Relaxed structures: P4/mbm Mo3B2(100) on P-3m1 HfTe2(0001)

8 cells of Mo3B2(100) on 11 of HfTe2(0001), with [011] along [1-100]; the film is strained by +3.4% and −4.1% in the plane and +0.3% along its normal. The learned potential PET-MAD placed the film on the substrate, for up to three pairs of terminations. DFT then relaxed up to 6 Å on each side of the interface, with the rest of the substrate held and the rest of the film rigid, and the same atoms of each slab alone.

The interface (64 B, 22 Hf, 96 Mo and 44 Te atoms), relaxed in r2SCAN+rVV10:
226
Lattice="0 6.8659 0 -21.8023 -3.433 0 0 0 38.4" pbc="T T F"
Te -19.823 -2.292 7.409
Te -15.859 -2.292 7.409
Te -17.841 1.142 7.409
Te -13.877 1.141 7.409
Te -9.913 1.141 7.409
Te -5.949 1.141 7.409
Te -1.985 1.141 7.409
Te -11.895 4.574 7.409
Te -7.931 4.574 7.409
Te -3.967 4.575 7.409
Te -0.003 4.575 7.409
Hf -19.824 -0.009 9.163
Hf -15.86 -0.009 9.163
Hf -11.896 -0.009 9.163
Hf -7.932 -0.009 9.163
Hf -3.968 -0.009 9.163
Hf -17.842 3.424 9.163
Hf -13.878 3.424 9.163
Hf -9.914 3.424 9.163
Hf -5.95 3.424 9.163
Hf -1.986 3.424 9.163
Hf -0.004 6.857 9.163
Te -17.842 -1.145 10.911
Te -13.878 -1.145 10.911
Te -9.914 -1.145 10.911
Te -19.824 2.288 10.911
Te -15.86 2.288 10.911
Te -11.896 2.288 10.911
Te -7.932 2.288 10.911
Te -3.968 2.288 10.911
Te -0.004 2.288 10.911
Te -5.95 5.721 10.911
Te -1.986 5.721 10.911
Te -5.885 1.106 14.022
Te -3.998 4.512 14.045
Te -9.948 1.105 14.126
Te -1.973 1.099 14.05
Te -0.001 4.5 14.129
Te -7.878 4.572 14.055
Te -19.868 -2.299 14.205
Te -17.833 1.15 14.338
Te -11.939 4.571 14.272
Te -15.848 -2.293 14.419
Te -13.95 1.178 14.425
Hf -7.832 0.062 15.745
Hf -3.917 -0.098 15.779
Hf -5.947 3.341 15.796
Hf -9.767 3.405 15.796
Hf -2.055 3.402 15.777
Hf -0.128 6.748 15.839
Hf -19.89 -0.02 15.969
Hf -11.845 0.011 15.963
Hf -17.989 3.484 15.984
Hf -15.954 -0.06 16.135
Hf -13.793 3.489 16.14
Te -9.717 -1.189 17.514
Te -3.954 2.169 17.534
Te -5.948 5.667 17.514
Te -0.179 2.184 17.556
Te -19.948 2.305 17.678
Te -11.678 2.306 17.729
Te -7.852 2.297 17.688
Te -2.08 5.64 17.737
Te -15.95 2.305 17.812
Te -18.034 -1.147 17.94
Te -13.796 -0.987 17.874
B -19.107 1.802 19.896
B -11.027 -1.26 19.994
B -8.265 0.038 19.992
Mo -3.482 0.627 20.014
B -5.534 1.339 19.981
B -2.762 2.673 19.971
B -16.481 3.137 20.01
B -0.04 3.947 20.041
B -13.732 4.301 19.956
Mo -8.971 4.852 20.123
Mo -6.177 -0.794 20.228
Mo -19.765 -0.343 20.213
Mo -17.074 0.873 20.19
Mo -0.669 1.833 20.237
Mo -14.329 2.213 20.238
Mo -11.656 3.457 20.289
Mo -12.974 -0.659 20.891
Mo -7.505 1.945 20.871
Mo -2.039 4.554 20.937
Mo -10.23 0.65 21.007
Mo -21.104 2.389 20.979
Mo -4.756 3.252 20.985
Mo -18.386 3.67 21.042
Mo -15.687 -1.935 21.05
B -20.516 -2.244 21.345
B -1.455 -0.07 21.325
B -15.094 0.291 21.346
B -9.641 2.892 21.327
B -6.917 4.186 21.312
B -4.182 5.502 21.3
B -17.809 -0.959 21.402
B -12.374 1.574 21.354
Mo -7.95 -0.546 22.127
Mo -5.22 0.751 22.112
Mo -18.856 1.184 22.096
Mo -2.512 2.033 22.109
Mo -16.115 2.433 22.113
Mo -13.415 3.752 22.145
Mo -10.676 5.038 22.137
Mo -21.595 -0.098 22.159
B -17.2 -2.224 22.74
B -14.462 -0.94 22.717
B -11.763 0.335 22.694
B -9.014 1.639 22.685
B -6.306 2.919 22.675
B -19.93 3.36 22.727
B -3.566 4.222 22.694
B -0.845 5.51 22.692
Mo -19.336 -1.28 23.141
Mo -2.971 -0.435 23.09
Mo -16.602 0.003 23.146
Mo -0.245 0.843 23.124
Mo -13.87 1.253 23.122
Mo -11.15 2.555 23.135
Mo -8.415 3.836 23.096
Mo -5.696 5.134 23.113
Mo -12.53 -1.479 24.064
Mo -9.809 -0.174 24.059
Mo -7.08 1.102 24.053
Mo -20.711 1.54 24.06
Mo -4.361 2.398 24.052
Mo -17.985 2.823 24.063
Mo -1.636 3.686 24.057
Mo -15.258 4.111 24.069
B -7.654 -1.165 24.395
B -21.289 -0.731 24.409
B -4.932 0.128 24.391
B -18.566 0.568 24.404
B -2.212 1.418 24.391
B -15.834 1.85 24.404
B -13.105 3.123 24.405
B -10.378 4.418 24.402
Mo -20.227 -2.889 25.099
Mo -17.501 -1.602 25.099
Mo -14.776 -0.314 25.099
Mo -12.051 0.973 25.099
Mo -9.325 2.26 25.099
Mo -6.6 3.548 25.099
Mo -3.875 4.835 25.099
Mo -1.149 6.122 25.099
B -10.998 -1.185 25.794
B -8.272 0.102 25.794
B -5.547 1.39 25.794
B -19.173 1.819 25.794
B -2.822 2.677 25.794
B -16.448 3.106 25.794
B -0.096 3.965 25.794
B -13.723 4.394 25.794
Mo -6.139 -0.838 26.106
Mo -19.765 -0.408 26.106
Mo -3.414 0.45 26.106
Mo -17.04 0.879 26.106
Mo -0.688 1.737 26.106
Mo -14.315 2.166 26.106
Mo -11.589 3.454 26.106
Mo -8.864 4.741 26.106
Mo -15.678 -1.908 27.083
Mo -12.953 -0.621 27.083
Mo -10.227 0.667 27.083
Mo -7.502 1.954 27.083
Mo -21.129 2.383 27.083
Mo -4.777 3.241 27.083
Mo -18.403 3.67 27.083
Mo -2.052 4.529 27.083
B -20.541 -2.252 27.372
B -17.816 -0.964 27.372
B -1.464 -0.106 27.372
B -15.09 0.323 27.372
B -12.365 1.61 27.372
B -9.64 2.898 27.372
B -6.914 4.185 27.372
B -4.189 5.472 27.372
Mo -7.958 -0.546 28.103
Mo -21.584 -0.117 28.103
Mo -5.233 0.741 28.103
Mo -18.859 1.17 28.103
Mo -2.507 2.028 28.103
Mo -16.134 2.457 28.103
Mo -13.408 3.745 28.103
Mo -10.683 5.032 28.103
B -17.149 -2.332 28.863
B -14.424 -1.044 28.863
B -11.698 0.243 28.863
B -8.973 1.53 28.863
B -6.248 2.818 28.863
B -19.874 3.247 28.863
B -3.522 4.105 28.863
B -0.797 5.393 28.863
Mo -19.301 -1.35 29.135
Mo -16.576 -0.062 29.135
Mo -0.224 0.796 29.135
Mo -13.85 1.225 29.135
Mo -11.125 2.513 29.135
Mo -8.4 3.8 29.135
Mo -5.674 5.087 29.135
Mo -2.949 6.375 29.135
Mo -12.478 -1.583 30.058
Mo -9.753 -0.296 30.058
Mo -7.028 0.991 30.058
Mo -20.654 1.42 30.058
Mo -4.303 2.279 30.058
Mo -17.929 2.708 30.058
Mo -1.577 3.566 30.058
Mo -15.204 3.995 30.058
B -21.238 -0.822 30.329
B -4.887 0.036 30.329
B -18.513 0.465 30.329
B -2.161 1.324 30.329
B -15.788 1.753 30.329
B -13.062 3.04 30.329
B -10.337 4.327 30.329
B -7.612 5.615 30.329
Mo -20.256 -2.826 31.018
Mo -17.531 -1.539 31.018
Mo -14.806 -0.251 31.018
Mo -12.08 1.036 31.018
Mo -9.355 2.323 31.018
Mo -6.63 3.611 31.018
Mo -3.904 4.898 31.018
Mo -1.179 6.186 31.018

The strained slab of P4/mbm Mo3B2(100) alone (64 B and 96 Mo atoms), relaxed in r2SCAN+rVV10:
160
Lattice="0 6.8659 0 -21.8023 -3.433 0 0 0 25.6" pbc="T T F"
B -10.975 -1.239 7.232
B -8.25 0.048 7.232
B -5.525 1.336 7.232
B -19.151 1.765 7.231
B -2.799 2.623 7.232
B -16.426 3.052 7.231
B -0.074 3.91 7.231
B -13.7 4.34 7.232
Mo -6.186 -0.758 7.572
Mo -19.813 -0.329 7.572
Mo -3.461 0.529 7.572
Mo -17.087 0.959 7.572
Mo -0.736 1.817 7.572
Mo -14.362 2.246 7.572
Mo -11.637 3.533 7.572
Mo -8.911 4.821 7.572
Mo -15.663 -1.936 8.287
Mo -12.938 -0.649 8.287
Mo -10.213 0.638 8.287
Mo -7.487 1.926 8.287
Mo -21.114 2.355 8.287
Mo -4.762 3.213 8.287
Mo -18.389 3.642 8.287
Mo -2.037 4.501 8.287
B -20.527 -2.279 8.626
B -17.802 -0.992 8.626
B -1.451 -0.134 8.626
B -15.077 0.296 8.626
B -12.352 1.583 8.626
B -9.626 2.87 8.626
B -6.901 4.158 8.626
B -4.176 5.445 8.626
Mo -7.959 -0.541 9.415
Mo -21.585 -0.112 9.415
Mo -5.233 0.746 9.415
Mo -18.86 1.175 9.415
Mo -2.508 2.033 9.415
Mo -16.134 2.462 9.415
Mo -13.409 3.75 9.415
Mo -10.684 5.037 9.415
B -17.202 -2.223 10.002
B -14.477 -0.936 10.002
B -11.752 0.352 10.002
B -9.026 1.639 10.002
B -6.301 2.926 10.002
B -19.927 3.356 10.002
B -3.576 4.214 10.002
B -0.851 5.501 10.002
Mo -19.321 -1.311 10.434
Mo -2.969 -0.453 10.434
Mo -16.596 -0.024 10.434
Mo -0.244 0.835 10.434
Mo -13.871 1.264 10.434
Mo -11.145 2.551 10.434
Mo -8.42 3.838 10.434
Mo -5.695 5.126 10.434
Mo -12.537 -1.465 11.369
Mo -9.812 -0.177 11.369
Mo -7.086 1.11 11.369
Mo -20.713 1.539 11.369
Mo -4.361 2.397 11.369
Mo -17.987 2.826 11.369
Mo -1.636 3.685 11.369
Mo -15.262 4.114 11.369
B -7.659 -1.161 11.701
B -21.286 -0.732 11.701
B -4.934 0.126 11.701
B -18.56 0.555 11.701
B -2.209 1.413 11.701
B -15.835 1.842 11.701
B -13.11 3.13 11.701
B -10.385 4.417 11.701
Mo -20.229 -2.89 12.404
Mo -17.504 -1.602 12.404
Mo -14.778 -0.315 12.404
Mo -12.053 0.972 12.404
Mo -9.328 2.26 12.404
Mo -6.602 3.547 12.404
Mo -3.877 4.835 12.404
Mo -1.152 6.122 12.404
B -11 -1.185 13.098
B -8.274 0.102 13.098
B -5.549 1.389 13.098
B -19.176 1.819 13.098
B -2.824 2.677 13.098
B -16.45 3.106 13.098
B -0.099 3.964 13.098
B -13.725 4.393 13.098
Mo -6.141 -0.838 13.411
Mo -19.768 -0.409 13.411
Mo -3.416 0.449 13.411
Mo -17.042 0.879 13.411
Mo -0.691 1.737 13.411
Mo -14.317 2.166 13.411
Mo -11.592 3.453 13.411
Mo -8.867 4.741 13.411
Mo -15.68 -1.909 14.388
Mo -12.955 -0.621 14.388
Mo -10.23 0.666 14.388
Mo -7.505 1.954 14.388
Mo -21.131 2.383 14.388
Mo -4.779 3.241 14.388
Mo -18.406 3.67 14.388
Mo -2.054 4.528 14.388
B -20.543 -2.252 14.677
B -17.818 -0.965 14.677
B -1.466 -0.107 14.677
B -15.093 0.323 14.677
B -12.367 1.61 14.677
B -9.642 2.897 14.677
B -6.917 4.185 14.677
B -4.191 5.472 14.677
Mo -7.96 -0.547 15.408
Mo -21.587 -0.118 15.408
Mo -5.235 0.741 15.408
Mo -18.861 1.17 15.408
Mo -2.51 2.028 15.408
Mo -16.136 2.457 15.408
Mo -13.411 3.744 15.408
Mo -10.685 5.032 15.408
B -17.151 -2.332 16.168
B -14.426 -1.045 16.168
B -11.701 0.243 16.168
B -8.975 1.53 16.168
B -6.25 2.817 16.168
B -19.876 3.246 16.168
B -3.525 4.105 16.168
B -0.799 5.392 16.168
Mo -19.303 -1.35 16.44
Mo -16.578 -0.063 16.44
Mo -0.226 0.796 16.44
Mo -13.853 1.225 16.44
Mo -11.127 2.512 16.44
Mo -8.402 3.8 16.44
Mo -5.677 5.087 16.44
Mo -2.951 6.374 16.44
Mo -12.481 -1.584 17.363
Mo -9.755 -0.296 17.363
Mo -7.03 0.991 17.363
Mo -20.657 1.42 17.363
Mo -4.305 2.278 17.363
Mo -17.931 2.707 17.363
Mo -1.579 3.566 17.363
Mo -15.206 3.995 17.363
B -21.241 -0.822 17.634
B -4.889 0.036 17.634
B -18.515 0.465 17.634
B -2.164 1.323 17.634
B -15.79 1.752 17.634
B -13.065 3.04 17.634
B -10.34 4.327 17.634
B -7.614 5.614 17.634
Mo -20.258 -2.826 18.322
Mo -17.533 -1.539 18.322
Mo -14.808 -0.252 18.322
Mo -12.082 1.036 18.322
Mo -9.357 2.323 18.322
Mo -6.632 3.61 18.322
Mo -3.907 4.898 18.322
Mo -1.181 6.185 18.322
